Relaxed structures from a DFT study of the gas-phase protolysis ZrF4 + CH3OH → Zr(CH3O)F3 + HF

They can include metastable forms and fragments. Learned potentials proposed many of the starting structures.

A free molecule (1 C, 3 F, 3 H, 1 O and 1 Zr atoms, singlet), relaxed in ωB97X-D3(BJ):
9
pbc="F F F"
Zr 1.158 -0.926 0.576
C -1.245 0.994 -0.617
H -2.231 0.553 -0.398
H -1.192 1.994 -0.159
H -1.134 1.095 -1.709
O -0.226 0.174 -0.104
F 2.236 -1.558 -0.873
F 0.392 -2.416 1.501
F 2.242 0.089 1.783

The reactants' complex (1 C, 4 F, 4 H, 1 O and 1 Zr atoms, singlet), relaxed in ωB97X-D3(BJ):
11
pbc="F F F"
Zr -0.584 -1.455 0.477
F -0.016 -1.131 2.292
F -2.123 -0.58 -0.262
F -1.241 -3.239 0.664
F 0.816 -1.695 -0.813
C 0.485 1.468 -0.758
H -0.364 1.28 -1.428
H 0.55 2.545 -0.55
H 1.413 1.103 -1.224
O 0.212 0.747 0.455
H 0.852 0.957 1.147
